Relaxed structures: Pnma PbCl2(100) on P4mm BaTiO3(100)

2 cells of PbCl2(100) on 5 of BaTiO3(100), with [010] along [02-1]; the film is strained by −0.3% and −1.8% in the plane and +1.3% along its normal. The learned potential PET-MAD placed the film on the substrate, for up to three pairs of terminations. DFT then relaxed up to 6 Å on each side of the interface, with the rest of the substrate held and the rest of the film rigid, and the same atoms of each slab alone.

The interface (25 Ba, 40 Cl, 75 O, 20 Pb and 25 Ti atoms), relaxed in r2SCAN+rVV10:
185
Lattice="-7.9523 4.0379 0 -3.9762 -8.0758 0 0 0 53.76" pbc="T T F"
Ba -3.967 -8.055 7.42
O -5.971 -6.108 7.375
Ba -7.943 -4.018 7.42
Ba -3.967 -4.018 7.42
O -9.947 -2.07 7.375
O -5.971 -2.07 7.375
O -1.995 -2.07 7.375
Ba -7.943 0.02 7.42
Ba -3.966 0.02 7.42
O -5.971 1.968 7.375
O -3.985 -6.096 9.286
Ti -5.949 -6.001 9.268
O -9.943 -4.107 9.278
O -5.966 -4.107 9.278
O -7.961 -2.058 9.286
O -3.985 -2.058 9.286
Ti -9.925 -1.964 9.268
Ti -5.949 -1.964 9.268
Ti -1.972 -1.964 9.268
O -9.943 -0.069 9.278
O -5.966 -0.069 9.278
O -1.99 -0.069 9.278
O -7.961 1.98 9.286
O -3.985 1.98 9.286
Ti -5.949 2.074 9.268
Ba -3.973 -8.062 11.325
O -5.966 -6.103 11.315
Ba -7.949 -4.024 11.325
Ba -3.973 -4.024 11.325
O -9.943 -2.065 11.315
O -5.966 -2.065 11.315
O -1.99 -2.065 11.315
Ba -7.949 0.014 11.325
Ba -3.973 0.014 11.325
O -5.966 1.973 11.315
O -3.976 -6.101 13.286
Ti -5.964 -5.989 13.286
O -9.94 -4.123 13.286
O -5.964 -4.123 13.286
O -7.952 -2.064 13.286
O -3.976 -2.063 13.286
Ti -9.94 -1.951 13.286
Ti -5.964 -1.951 13.286
Ti -1.988 -1.951 13.286
O -9.94 -0.085 13.286
O -5.964 -0.085 13.286
O -1.988 -0.085 13.286
O -7.952 1.974 13.286
O -3.976 1.974 13.286
Ti -5.964 2.087 13.286
Ba -3.976 -8.063 15.274
O -5.964 -6.101 15.274
Ba -7.952 -4.025 15.274
Ba -3.976 -4.025 15.274
O -9.94 -2.064 15.274
O -5.964 -2.063 15.274
O -1.988 -2.063 15.274
Ba -7.952 0.013 15.274
Ba -3.976 0.013 15.274
O -5.964 1.974 15.274
O -3.976 -6.101 17.262
Ti -5.964 -5.989 17.262
O -9.94 -4.123 17.262
O -5.964 -4.123 17.262
O -7.952 -2.064 17.262
O -3.976 -2.063 17.262
Ti -9.94 -1.951 17.262
Ti -5.964 -1.951 17.262
Ti -1.988 -1.951 17.262
O -9.94 -0.085 17.262
O -5.964 -0.085 17.262
O -1.988 -0.085 17.262
O -7.952 1.974 17.262
O -3.976 1.974 17.262
Ti -5.964 2.087 17.262
Ba -3.976 -8.063 19.25
O -5.964 -6.101 19.25
Ba -7.952 -4.025 19.25
Ba -3.976 -4.025 19.25
O -9.94 -2.064 19.25
O -5.964 -2.063 19.25
O -1.988 -2.063 19.25
Ba -7.952 0.013 19.25
Ba -3.976 0.013 19.25
O -5.964 1.974 19.25
O -4.005 -6.108 21.227
Ti -5.911 -5.975 21.241
O -9.955 -4.135 21.233
O -5.984 -4.137 21.238
O -7.992 -2.064 21.24
O -4.007 -2.076 21.236
Ti -9.894 -1.935 21.233
Ti -5.913 -1.941 21.23
Ti -1.942 -1.939 21.218
O -9.96 -0.095 21.239
O -5.973 -0.095 21.237
O -2.002 -0.1 21.23
O -7.989 1.97 21.227
O -4.011 1.968 21.242
Ti -5.91 2.099 21.22
O -5.918 -6.124 23.23
O -9.963 -2.071 23.25
O -5.961 -2.088 23.204
O -1.98 -2.059 23.231
Ba -7.96 0.038 23.242
O -5.98 1.98 23.225
Ba -4.002 -4.051 23.282
Ba -11.919 -4.022 23.252
Ba -7.986 -4.022 23.283
Ba -3.956 0.013 23.256
O -7.927 -2.051 25.107
Ti -2.131 -1.982 25.136
Ti -6.056 -1.901 25.113
O -9.928 -0.076 25.14
O -5.945 -0.119 25.094
Ti -6.012 2.016 25.142
O -3.924 1.953 25.104
Ti -6.099 -5.927 25.177
O -5.967 -4.154 25.177
O -3.939 -2.053 25.161
Ti -9.901 -1.847 25.184
O -3.857 -6.227 25.346
O -9.938 -4.221 25.324
O -1.851 -0.164 25.268
O -7.854 1.958 25.282
Pb -11.834 -3.976 26.863
Cl -6.237 -1.963 27.643
Cl -6.163 -6.281 27.657
Cl -1.967 -2.271 27.68
Cl -5.726 1.648 27.728
Cl -9.674 -2.043 27.792
Pb -7.633 -4.242 28.744
Pb -7.868 0.398 29.073
Pb -4.026 -1.574 29.486
Cl -5.122 -4.079 29.952
Cl -7.064 2.555 30.703
Cl -2.998 0.713 30.948
Cl -2.188 -3.048 31.142
Cl -6.39 -0.995 31.195
Cl -8.001 -4.181 31.777
Cl -3.803 -6.302 31.973
Pb -1.145 -0.796 32.725
Pb -5.204 1.179 32.816
Pb -5.221 -3.912 32.952
Pb -9.197 -1.893 32.952
Cl -3.933 -1.262 33.694
Cl -7.909 0.757 33.694
Cl -6.271 -6.002 34.61
Cl -10.247 -3.983 34.61
Cl -2.986 -4.405 34.954
Cl -6.962 -2.386 34.954
Cl -1.342 -1.068 35.86
Cl -5.318 0.951 35.86
Pb -4.038 -6.5 36.599
Pb -8.014 -4.481 36.599
Pb -4.029 -1.451 36.788
Pb -8.005 0.568 36.788
Cl -5.321 -4.098 37.523
Cl -9.298 -2.079 37.523
Cl -2.981 0.645 38.438
Cl -6.957 2.664 38.438
Cl -2.296 -2.972 38.781
Cl -6.272 -0.953 38.781
Cl -3.933 -6.311 39.686
Cl -7.91 -4.292 39.686
Pb -1.245 -0.879 40.429
Pb -5.221 1.139 40.429
Pb -5.221 -3.912 40.62
Pb -9.197 -1.893 40.62
Cl -3.939 -1.271 41.348
Cl -7.915 0.748 41.348
Cl -6.292 -6.019 42.194
Cl -10.268 -4 42.194
Cl -3.004 -4.44 42.656
Cl -6.98 -2.421 42.656
Cl -1.346 -1.071 43.65
Cl -5.322 0.947 43.65
Pb -4.092 -6.611 44.135
Pb -8.068 -4.592 44.135
Pb -4.243 -1.913 44.612
Pb -8.22 0.106 44.612
Cl -5.516 -4.464 45.448
Cl -9.492 -2.445 45.448
Cl -2.284 -2.985 46.31
Cl -6.26 -0.966 46.31

The strained slab of Pnma PbCl2(100) alone (40 Cl and 20 Pb atoms), relaxed in r2SCAN+rVV10:
60
Lattice="-7.9523 4.0379 0 -3.9762 -8.0758 0 0 0 33.6" pbc="T T F"
Cl -6.246 -6.005 7.244
Cl -10.222 -3.984 7.244
Cl -1.508 -1.389 8.106
Cl -5.483 0.63 8.106
Pb -4.226 -6.962 8.918
Pb -8.202 -4.942 8.918
Pb -4.064 -1.515 9.431
Pb -8.04 0.505 9.43
Cl -5.308 -4.078 9.884
Cl -9.284 -2.059 9.884
Cl -2.978 0.647 10.88
Cl -6.954 2.667 10.88
Cl -2.29 -2.956 11.333
Cl -6.267 -0.936 11.333
Cl -3.927 -6.311 12.142
Cl -7.904 -4.292 12.143
Pb -1.211 -0.838 12.96
Pb -5.188 1.181 12.96
Pb -5.217 -3.919 13.05
Pb -9.193 -1.9 13.05
Cl -3.929 -1.269 13.792
Cl -7.905 0.75 13.792
Cl -6.267 -6.009 14.708
Cl -10.243 -3.99 14.708
Cl -2.982 -4.412 15.052
Cl -6.958 -2.393 15.052
Cl -1.338 -1.075 15.958
Cl -5.314 0.944 15.958
Pb -4.034 -6.507 16.697
Pb -8.01 -4.488 16.697
Pb -4.025 -1.458 16.886
Pb -8.001 0.561 16.886
Cl -5.318 -4.105 17.621
Cl -9.294 -2.086 17.621
Cl -2.977 0.638 18.536
Cl -6.954 2.657 18.536
Cl -2.292 -2.979 18.878
Cl -6.268 -0.96 18.878
Cl -3.93 -6.318 19.784
Cl -7.906 -4.299 19.784
Pb -1.242 -0.887 20.527
Pb -5.218 1.133 20.527
Pb -5.217 -3.919 20.718
Pb -9.193 -1.9 20.718
Cl -3.935 -1.278 21.446
Cl -7.912 0.741 21.446
Cl -6.288 -6.026 22.292
Cl -10.264 -4.007 22.292
Cl -3.001 -4.447 22.753
Cl -6.977 -2.428 22.753
Cl -1.342 -1.079 23.748
Cl -5.318 0.94 23.748
Pb -4.088 -6.618 24.232
Pb -8.064 -4.599 24.232
Pb -4.24 -1.92 24.71
Pb -8.216 0.099 24.71
Cl -5.512 -4.471 25.546
Cl -9.488 -2.452 25.546
Cl -2.28 -2.992 26.408
Cl -6.256 -0.973 26.408

The interface (25 Ba, 40 Cl, 75 O, 20 Pb and 25 Ti atoms), relaxed in r2SCAN+rVV10:
185
Lattice="-7.9523 4.0379 0 -3.9762 -8.0758 0 0 0 53.76" pbc="T T F"
O -3.88 -6.147 6.97
O -9.894 -4.188 6.992
O -5.917 -4.189 6.992
O -7.856 -2.109 6.97
O -3.88 -2.109 6.97
O -9.893 -0.151 6.992
O -5.917 -0.151 6.992
O -1.941 -0.151 6.992
O -7.856 1.929 6.97
O -3.88 1.929 6.97
Ti -6.04 -5.98 7.102
Ti -10.016 -1.942 7.102
Ti -6.04 -1.942 7.102
Ti -2.064 -1.942 7.102
Ti -6.04 2.096 7.102
Ba -7.971 -4.029 8.903
Ba -3.995 -4.029 8.903
Ba -7.971 0.009 8.903
Ba -3.995 0.009 8.903
Ba -0.019 0.009 8.903
O -5.942 -6.109 8.982
O -9.918 -2.072 8.982
O -5.942 -2.072 8.982
O -1.966 -2.072 8.982
O -5.942 1.966 8.982
O -3.928 -6.114 10.97
Ti -6.033 -5.975 10.988
O -9.921 -4.141 10.972
O -5.945 -4.141 10.972
O -7.904 -2.076 10.97
O -3.928 -2.076 10.97
Ti -10.009 -1.937 10.988
Ti -6.033 -1.937 10.988
Ti -2.057 -1.937 10.988
O -9.921 -0.103 10.972
O -5.945 -0.103 10.972
O -1.969 -0.103 10.972
O -7.904 1.962 10.97
O -3.928 1.962 10.97
Ti -6.033 2.101 10.988
Ba -3.976 -8.063 12.956
O -5.964 -6.101 12.956
Ba -7.952 -4.025 12.956
Ba -3.976 -4.025 12.956
O -9.94 -2.064 12.956
O -5.964 -2.063 12.956
O -1.988 -2.063 12.956
Ba -7.952 0.013 12.956
Ba -3.976 0.013 12.956
O -5.964 1.974 12.956
O -3.976 -6.101 14.944
Ti -5.964 -5.989 14.944
O -9.94 -4.123 14.944
O -5.964 -4.123 14.944
O -7.952 -2.064 14.944
O -3.976 -2.063 14.944
Ti -9.94 -1.951 14.944
Ti -5.964 -1.951 14.944
Ti -1.988 -1.951 14.944
O -9.94 -0.085 14.944
O -5.964 -0.085 14.944
O -1.988 -0.085 14.944
O -7.952 1.974 14.944
O -3.976 1.974 14.944
Ti -5.964 2.087 14.944
Ba -3.976 -8.063 16.932
O -5.964 -6.101 16.932
Ba -7.952 -4.025 16.932
Ba -3.976 -4.025 16.932
O -9.94 -2.064 16.932
O -5.964 -2.063 16.932
O -1.988 -2.063 16.932
Ba -7.952 0.013 16.932
Ba -3.976 0.013 16.932
O -5.964 1.974 16.932
O -3.976 -6.101 18.92
Ti -5.964 -5.989 18.92
O -9.94 -4.123 18.92
O -5.964 -4.123 18.92
O -7.952 -2.064 18.92
O -3.976 -2.063 18.92
Ti -9.94 -1.951 18.92
Ti -5.964 -1.951 18.92
Ti -1.988 -1.951 18.92
O -9.94 -0.085 18.92
O -5.964 -0.085 18.92
O -1.988 -0.085 18.92
O -7.952 1.974 18.92
O -3.976 1.974 18.92
Ti -5.964 2.087 18.92
Ba -3.974 -8.064 20.892
O -5.963 -6.102 20.876
Ba -7.951 -4.027 20.888
Ba -3.974 -4.027 20.889
O -9.94 -2.064 20.883
O -5.968 -2.063 20.881
O -1.99 -2.064 20.883
Ba -7.951 0.009 20.89
Ba -3.977 0.009 20.888
O -5.969 1.975 20.881
O -3.978 -6.087 22.914
Ti -5.953 -5.997 22.944
O -9.947 -4.102 22.93
O -5.966 -4.098 22.917
O -7.96 -2.062 22.916
O -3.987 -2.06 22.911
Ti -1.978 -1.964 22.948
O -9.939 -0.067 22.925
O -5.976 -0.072 22.919
O -1.986 -0.067 22.921
O -7.96 1.98 22.922
O -3.982 1.986 22.899
Ti -5.955 2.075 22.947
Ti -9.927 -1.965 22.953
Ti -5.959 -1.971 22.952
Ba -3.977 -8.043 24.83
O -5.967 -6.088 24.811
Ba -7.956 -4.035 24.813
Ba -3.972 -4.031 24.809
O -9.937 -2.057 24.839
O -5.974 -2.07 24.842
O -2.006 -2.07 24.828
Ba -7.95 0.035 24.806
Ba -3.968 0.012 24.779
O -5.952 1.963 24.82
Cl -7.801 2.282 27.685
Cl -3.436 0.627 27.915
Cl -4.14 -5.832 28.029
Cl -8.576 -4.283 28.304
Pb -5.798 1.298 29.318
Pb -1.942 -1.14 29.506
Pb -5.97 -4.45 29.663
Pb -9.991 -2.269 29.762
Cl -4.728 -1.904 29.947
Cl -8.72 0.223 30.182
Cl -7.133 3.522 31.172
Cl -3.094 1.478 31.283
Cl -3.847 -4.946 31.697
Cl -7.715 -2.959 31.705
Cl -6.148 0.327 32.449
Cl -2.201 -1.676 32.502
Pb -4.9 -7.118 33.317
Pb -8.846 -5.1 33.267
Pb -4.875 -2.057 33.4
Pb -8.851 -0.038 33.4
Cl -6.162 -4.707 34.142
Cl -10.139 -2.688 34.142
Cl -3.825 0.033 35.058
Cl -7.801 2.052 35.058
Cl -3.134 -3.582 35.402
Cl -7.11 -1.563 35.402
Cl -4.777 -6.919 36.308
Cl -8.754 -4.9 36.308
Pb -2.082 -1.487 37.047
Pb -6.058 0.532 37.047
Pb -6.067 -4.518 37.235
Pb -10.043 -2.499 37.235
Cl -4.774 -1.871 37.971
Cl -8.75 0.148 37.971
Cl -3.138 1.462 38.886
Cl -7.114 3.481 38.886
Cl -3.823 -5.015 39.228
Cl -7.799 -2.996 39.228
Cl -2.186 -1.676 40.134
Cl -6.162 0.343 40.134
Pb -4.874 -7.108 40.877
Pb -8.85 -5.089 40.877
Pb -4.875 -2.057 41.068
Pb -8.851 -0.038 41.068
Cl -6.156 -4.697 41.796
Cl -10.132 -2.678 41.796
Cl -3.804 0.05 42.642
Cl -7.78 2.07 42.642
Cl -3.115 -3.548 43.103
Cl -7.091 -1.529 43.103
Cl -4.773 -6.916 44.098
Cl -8.75 -4.897 44.098
Pb -2.027 -1.376 44.582
Pb -6.004 0.643 44.582
Pb -5.852 -4.055 45.06
Pb -9.828 -2.036 45.06
Cl -4.58 -1.505 45.895
Cl -8.556 0.514 45.895
Cl -3.836 -5.003 46.758
Cl -7.812 -2.984 46.758

The interface (25 Ba, 40 Cl, 75 O, 20 Pb and 25 Ti atoms), relaxed in r2SCAN+rVV10:
185
Lattice="-7.9523 4.0379 0 -3.9762 -8.0758 0 0 0 56" pbc="T T F"
O -5.971 -6.108 7.423
O -9.947 -2.07 7.423
O -5.971 -2.07 7.423
O -1.995 -2.07 7.423
O -5.971 1.968 7.423
Ba -3.967 -8.055 7.468
Ba -7.943 -4.018 7.468
Ba -3.967 -4.018 7.468
Ba -7.943 0.02 7.468
Ba -3.966 0.02 7.468
O -3.985 -6.096 9.334
Ti -5.949 -6.001 9.316
O -9.943 -4.107 9.326
O -5.966 -4.107 9.326
O -7.961 -2.058 9.334
O -3.985 -2.058 9.334
Ti -9.925 -1.964 9.316
Ti -5.949 -1.964 9.316
Ti -1.972 -1.964 9.316
O -9.943 -0.069 9.326
O -5.966 -0.069 9.326
O -1.99 -0.069 9.326
O -7.961 1.98 9.334
O -3.985 1.98 9.334
Ti -5.949 2.074 9.316
Ba -3.973 -8.062 11.373
O -5.966 -6.103 11.363
Ba -7.949 -4.024 11.373
Ba -3.973 -4.024 11.373
O -9.943 -2.065 11.363
O -5.966 -2.065 11.363
O -1.99 -2.065 11.363
Ba -7.949 0.014 11.373
Ba -3.973 0.014 11.373
O -5.966 1.973 11.363
O -3.976 -6.101 13.334
Ti -5.964 -5.989 13.334
O -9.94 -4.123 13.334
O -5.964 -4.123 13.334
O -7.952 -2.064 13.334
O -3.976 -2.063 13.334
Ti -9.94 -1.951 13.334
Ti -5.964 -1.951 13.334
Ti -1.988 -1.951 13.334
O -9.94 -0.085 13.334
O -5.964 -0.085 13.334
O -1.988 -0.085 13.334
O -7.952 1.974 13.334
O -3.976 1.974 13.334
Ti -5.964 2.087 13.334
Ba -3.976 -8.063 15.322
O -5.964 -6.101 15.322
Ba -7.952 -4.025 15.322
Ba -3.976 -4.025 15.322
O -9.94 -2.064 15.322
O -5.964 -2.063 15.322
O -1.988 -2.063 15.322
Ba -7.952 0.013 15.322
Ba -3.976 0.013 15.322
O -5.964 1.974 15.322
O -3.976 -6.101 17.31
Ti -5.964 -5.989 17.31
O -9.94 -4.123 17.31
O -5.964 -4.123 17.31
O -7.952 -2.064 17.31
O -3.976 -2.063 17.31
Ti -9.94 -1.951 17.31
Ti -5.964 -1.951 17.31
Ti -1.988 -1.951 17.31
O -9.94 -0.085 17.31
O -5.964 -0.085 17.31
O -1.988 -0.085 17.31
O -7.952 1.974 17.31
O -3.976 1.974 17.31
Ti -5.964 2.087 17.31
Ba -3.976 -8.063 19.298
O -5.964 -6.101 19.298
Ba -7.952 -4.025 19.298
Ba -3.976 -4.025 19.298
O -9.94 -2.064 19.298
O -5.964 -2.063 19.298
O -1.988 -2.063 19.298
Ba -7.952 0.013 19.298
Ba -3.976 0.013 19.298
O -5.964 1.974 19.298
Ti -6.026 -5.977 21.249
Ti -10.002 -1.943 21.245
O -3.935 -6.111 21.276
O -9.917 -4.134 21.273
O -5.947 -4.138 21.28
O -7.919 -2.072 21.301
O -3.94 -2.069 21.288
Ti -6.025 -1.935 21.314
Ti -2.058 -1.939 21.324
O -9.927 -0.106 21.286
O -5.952 -0.09 21.303
O -1.97 -0.087 21.291
O -7.895 1.968 21.287
O -3.925 1.962 21.286
Ti -6.026 2.096 21.252
O -5.937 -6.077 23.284
Ba -7.932 -4.023 23.332
Ba -3.979 -3.997 23.348
O -9.953 -2.097 23.275
O -5.919 -2.088 23.289
O -1.963 -2.071 23.265
Ba -3.998 -0.027 23.338
Ba -0.028 -0.003 23.285
O -5.915 2.004 23.265
Ba -8.023 0.011 23.359
Ti -6.058 -6.024 25.138
Ti -10.052 -2.073 25.126
Ti -6.022 2.092 25.111
O -7.885 -2.101 25.242
O -5.963 -0.063 25.18
O -1.965 -0.055 25.213
O -7.869 1.991 25.168
O -3.924 -6.21 25.336
O -9.869 -4.165 25.283
Ti -6.105 -1.852 25.276
Ti -1.949 -1.817 25.338
O -3.909 1.946 25.252
O -5.833 -4.226 25.374
O -3.817 -2.177 25.36
O -9.958 -0.283 25.384
Pb -3.863 -3.837 27.123
Cl -1.715 -2.102 27.655
Cl -5.882 -1.936 27.665
Pb -8.647 -2.736 28.518
Cl -7.88 -0.736 30.005
Cl -7.392 -4.405 30.077
Cl -3.908 -3.049 30.124
Cl -10.905 -2.582 30.067
Cl -4.745 0.354 30.954
Cl -8.716 2.362 31.05
Pb -2.163 -4.374 31.877
Pb -5.975 -2.322 31.91
Pb -2.149 0.531 32.086
Pb -6.078 2.654 32.129
Cl -4.881 -4.853 32.805
Cl -8.764 -2.811 32.853
Cl -3.217 -1.498 33.679
Cl -7.126 0.541 33.722
Cl -7.85 -5.956 34.09
Cl -11.826 -3.937 34.09
Cl -6.206 -2.618 34.996
Cl -10.182 -0.599 34.996
Pb -4.926 0.025 35.736
Pb -8.902 2.044 35.736
Pb -4.917 -5.02 35.924
Pb -8.893 -3.001 35.924
Cl -2.233 0.409 36.66
Cl -6.209 2.428 36.66
Cl -3.869 -2.924 37.574
Cl -7.845 -0.905 37.574
Cl -7.16 -4.523 37.917
Cl -11.136 -2.503 37.917
Cl -4.821 0.214 38.822
Cl -8.798 2.233 38.822
Pb -6.109 -2.43 39.565
Pb -10.086 -0.411 39.565
Pb -2.133 0.595 39.756
Pb -6.109 2.614 39.756
Cl -4.821 -4.831 40.498
Cl -8.797 -2.812 40.498
Cl -3.183 -1.495 41.414
Cl -7.159 0.524 41.414
Cl -7.85 -5.956 41.758
Cl -11.826 -3.937 41.758
Cl -6.21 -2.628 42.652
Cl -10.187 -0.609 42.652
Pb -4.915 0.088 43.389
Pb -8.892 2.107 43.389
Pb -4.91 -5.01 43.656
Pb -8.887 -2.99 43.656
Cl -2.269 0.367 44.498
Cl -6.245 2.386 44.498
Cl -3.778 -2.778 45.149
Cl -7.754 -0.76 45.149
Cl -7.088 -4.381 45.652
Cl -11.064 -2.362 45.652
Pb -6.087 -2.433 47.153
Pb -10.063 -0.414 47.153
Cl -4.522 -4.264 48.528
Cl -8.498 -2.245 48.528

The strained slab of Pnma PbCl2(100) alone (40 Cl and 20 Pb atoms), relaxed in r2SCAN+rVV10:
60
Lattice="-7.9523 4.0379 0 -3.9762 -8.0758 0 0 0 35.84" pbc="T T F"
Cl -6.478 -3.154 7.139
Cl -10.453 -1.135 7.145
Pb -4.913 -4.987 8.513
Pb -8.89 -2.97 8.516
Cl -3.913 -3.042 10.017
Cl -7.893 -1.021 10.017
Cl -7.224 -4.643 10.519
Cl -11.2 -2.622 10.519
Cl -4.755 0.291 11.162
Cl -8.734 2.309 11.161
Pb -6.091 -2.412 12.008
Pb -10.069 -0.394 12.01
Pb -2.11 0.564 12.277
Pb -6.085 2.582 12.277
Cl -4.794 -4.8 13.016
Cl -8.769 -2.78 13.017
Cl -3.154 -1.474 13.895
Cl -7.131 0.546 13.894
Cl -7.827 -5.939 14.263
Cl -11.803 -3.92 14.263
Cl -6.183 -2.601 15.169
Cl -10.159 -0.582 15.169
Pb -4.903 0.043 15.908
Pb -8.879 2.061 15.908
Pb -4.894 -5.003 16.096
Pb -8.87 -2.984 16.096
Cl -2.21 0.426 16.832
Cl -6.186 2.445 16.832
Cl -3.846 -2.907 17.747
Cl -7.822 -0.888 17.747
Cl -7.137 -4.505 18.089
Cl -11.113 -2.486 18.089
Cl -4.798 0.231 18.995
Cl -8.774 2.25 18.995
Pb -6.086 -2.413 19.738
Pb -10.063 -0.394 19.738
Pb -2.11 0.612 19.929
Pb -6.086 2.631 19.929
Cl -4.798 -4.814 20.671
Cl -8.774 -2.795 20.671
Cl -3.159 -1.478 21.587
Cl -7.136 0.541 21.587
Cl -7.827 -5.939 21.931
Cl -11.803 -3.92 21.931
Cl -6.187 -2.611 22.825
Cl -10.164 -0.592 22.825
Pb -4.892 0.105 23.562
Pb -8.868 2.125 23.562
Pb -4.887 -4.992 23.829
Pb -8.864 -2.973 23.829
Cl -2.246 0.384 24.671
Cl -6.222 2.403 24.671
Cl -3.755 -2.761 25.322
Cl -7.731 -0.742 25.322
Cl -7.065 -4.364 25.825
Cl -11.041 -2.345 25.825
Pb -6.064 -2.415 27.326
Pb -10.04 -0.396 27.326
Cl -4.499 -4.247 28.701
Cl -8.475 -2.228 28.701
